Relaxed surfaces of Zr9S2 (I41/amd)

Miller indices refer to the conventional cell with roughly a = 9.8 Å, c = 19.2 Å. A slab's termination, or an adsorbate's site, needn't be the most stable one. Unless it was free, the lattice is the bulk crystal's, which may come from another functional.

A (211) slab (24 S and 108 Zr atoms), relaxed in r2SCAN:
132
Lattice="11.8518 0 0 -0.3393 18.2482 0 0 0 27.7689" pbc="T T F"
Zr 1.804 8.54 7.645
S 2.912 0.669 7.784
Zr 6.544 10.886 7.773
Zr 2.904 11.227 7.753
Zr 2.188 3.284 8.161
Zr 0.124 5.592 8.174
S 8.826 9.878 8.261
Zr 0.217 17.931 8.284
Zr 11.144 2.368 8.662
Zr 11.33 10.312 8.658
Zr 5.172 1.316 8.8
S 0.809 12.451 8.783
Zr 7.271 14.302 8.817
Zr 10.649 14.36 8.76
Zr 9.594 7.449 8.883
Zr 9.038 17 8.854
S 6.652 3.424 9.129
Zr 9.048 4.451 9.054
Zr 6.492 6.083 9.231
Zr 4.435 8.977 9.156
Zr 2.982 6.254 9.293
Zr 3.282 16.929 9.32
S 4.83 14.793 9.933
Zr 8.37 1.513 10.007
Zr 4.984 11.915 9.956
Zr 8.499 11.976 10.013
Zr 2.383 13.887 10.141
Zr 7.156 9.171 10.32
Zr 6.349 16.9 10.269
Zr 2.332 1.283 10.372
Zr 0.539 7.715 10.372
Zr 4.233 3.852 10.48
S 10.723 5.737 10.541
Zr 1.957 10.631 10.498
Zr 0.486 16.244 10.623
Zr 1.086 4.279 10.878
Zr 11.128 0.495 11.096
S 2.957 8.206 11.24
Zr 11.462 12.611 11.202
Zr 9.035 14.869 11.313
S 8.553 17.501 11.465
Zr 10.474 9.679 11.574
Zr 5.089 0.729 11.712
Zr 8.469 6.509 11.703
Zr 5.348 6.927 11.713
Zr 10.161 3.396 11.808
Zr 7.006 3.849 11.796
S 6.713 11.179 11.975
Zr 6.202 13.798 12.07
Zr 3.825 16.021 12.18
S 0.761 2.144 12.443
Zr 4.469 9.943 12.395
Zr 2.612 6.14 12.837
Zr 2.864 12.489 12.797
Zr 1.447 17.936 13.008
S 4.799 4.643 13.098
Zr 11.277 6.472 13.097
Zr 8.951 11.781 13.115
Zr 8.423 1.187 13.229
Zr 3.173 2.649 13.199
Zr 1.329 9.165 13.176
Zr 1.005 14.784 13.232
S 10.428 13.89 13.405
Zr 6.799 16.647 13.395
Zr 7.285 8.983 13.54
Zr 10.321 16.673 13.452
Zr 0.164 11.829 14.229
Zr 8.98 4.139 14.317
Zr 0.65 4.165 14.373
S 8.872 6.922 14.364
Zr 11.217 1.377 14.54
Zr 6.444 6.028 14.537
Zr 6.12 11.647 14.593
Zr 4.276 18.163 14.57
Zr 10.35 9.031 14.654
Zr 8.024 14.34 14.672
S 2.65 16.169 14.671
Zr 6.002 2.876 14.76
Zr 4.837 14.672 14.932
Zr 4.585 8.323 14.972
S 7.027 0.42 15.326
Zr 2.98 10.869 15.374
Zr 3.624 4.791 15.589
Zr 1.247 7.014 15.699
S 0.736 9.633 15.794
Zr 0.443 16.963 15.973
Zr 9.14 17.416 15.961
Zr 2.699 1.835 16.057
Zr 2.101 13.885 16.056
Zr 10.832 14.303 16.066
Zr 8.826 11.133 16.195
S 10.747 3.311 16.304
Zr 10.265 5.943 16.456
S 4.492 12.606 16.528
Zr 7.838 8.201 16.567
Zr 8.512 2.069 16.673
Zr 6.363 16.533 16.891
Zr 6.963 4.568 17.146
S 8.578 15.075 17.228
Zr 5.492 10.181 17.27
Zr 3.216 16.96 17.289
Zr 5.456 1.281 17.397
Zr 0.293 11.64 17.449
Zr 6.91 13.097 17.397
Zr 1.1 3.912 17.499
Zr 5.066 6.925 17.628
Zr 11.269 1.051 17.762
S 2.619 6.019 17.836
Zr 10.801 8.836 17.755
Zr 2.465 8.896 17.813
Zr 4.167 3.883 18.449
Zr 4.467 14.558 18.476
Zr 0.957 14.729 18.538
Zr 3.013 11.835 18.613
S 0.797 17.388 18.64
Zr 10.253 16.361 18.715
Zr 10.263 3.812 18.915
Zr 9.707 13.363 18.886
Zr 2.616 1.248 18.969
Zr 0.178 6.51 18.951
Zr 8.652 6.452 19.009
S 6.64 8.361 18.986
Zr 8.496 0.196 19.107
Zr 7.971 10.5 19.111
Zr 7.232 2.881 19.485
S 10.475 10.934 19.508
Zr 7.324 15.22 19.595
Zr 5.26 17.528 19.608
S 4.876 1.894 19.985
Zr 4.545 9.584 20.016
Zr 0.905 9.926 19.996
Zr 5.645 12.272 20.124
